Crystal record: V6Zn2N (P4/mmm)

V6Zn2N was modelled from Ni6Zn2N (P4/mmm; itself a constructed crystal) by replacing Ni by V.

The geometry is from r2SCAN (VASP, 520 eV cutoff) under symmetry constraints. Values from PBEsol (Quantum ESPRESSO), the machine-learned potential SevenNet-0 and r2SCAN-L (VASP) follow a separate relaxation.

Computing times, on virtual CPUs of a shared Intel Xeon server
Method | k-points | One run
r2SCAN (VASP) | 9×9×5 | not given
r2SCAN (GPAW) | 9×9×5 | 9 min on 8 CPUs
PBEsol (Quantum ESPRESSO) | 9×9×5 | not given
rSCAN (VASP) | 9×9×5 | not given
r2SCAN-L (VASP) | 9×9×5 | not given
SevenNet-0 | n/a | under 1 s on 1 CPU
PBEsol+DMFT (w2dynamics) | 10×10×6 | not given
One run is the wall time to compute the 9-atom cell from scratch, at fixed geometry with those k-points, plus any analysis of its bands, orbitals and charges, which differs between methods. DMFT's k-points and times are for primitive cells, which can have fewer atoms, and one run covers its bands and all the iterations of its loop.

r2SCAN-L is an orbital-free form of r2SCAN, which takes the density's Laplacian in place of the kinetic energy density. The density of states is a broadened average over interpolated bands, and can be 20% or more from the value at the Fermi level itself.

{"space_group": "P4/mmm (No. 123)", "abc_angstrom": [4.001, 4.001, 6.989], "angles": [90, 90, 90], "sites": [["N", "1a", 0, 0, 0], ["V", "2e", 0, 0.5, 0.5], ["V", "2f", 0, 0.5, 0], ["V", "2g", 0, 0, 0.2821], ["Zn", "2h", 0.5, 0.5, 0.2522]]}

At 0 K, SevenNet-0 finds it unstable, with imaginary vibration at the zone centre (down to 97i cm⁻¹).

Property | Method and value
Formation energy (eV/atom) | r2SCAN gives −0.373, PBEsol gives −0.374, SevenNet-0 gives −0.342
Volume per atom (Å³) | r2SCAN gives 12.43, PBEsol gives 12.12, SevenNet-0 gives 12.65, r2SCAN-L gives 12.51
Bulk modulus (GPa) | SevenNet-0 gives 189
Density of states at E_F (states/eV per atom) | r2SCAN gives 0.80, PBEsol gives 0.87, r2SCAN-L gives 0.87

It has no band gap in r2SCAN, and the states at the Fermi level are mainly V d. Dynamical mean-field theory (PBEsol+DMFT in w2dynamics; U = 5.8 eV and J = 0.64 eV on V d; a static U of 6 eV on N p) describes the paramagnet at 600 K. Such results depend on U and J, and some true Mott insulators stay metals. The paramagnet is a Fermi liquid. It has a mass enhancement of 1.4 and no large unscreened d moment.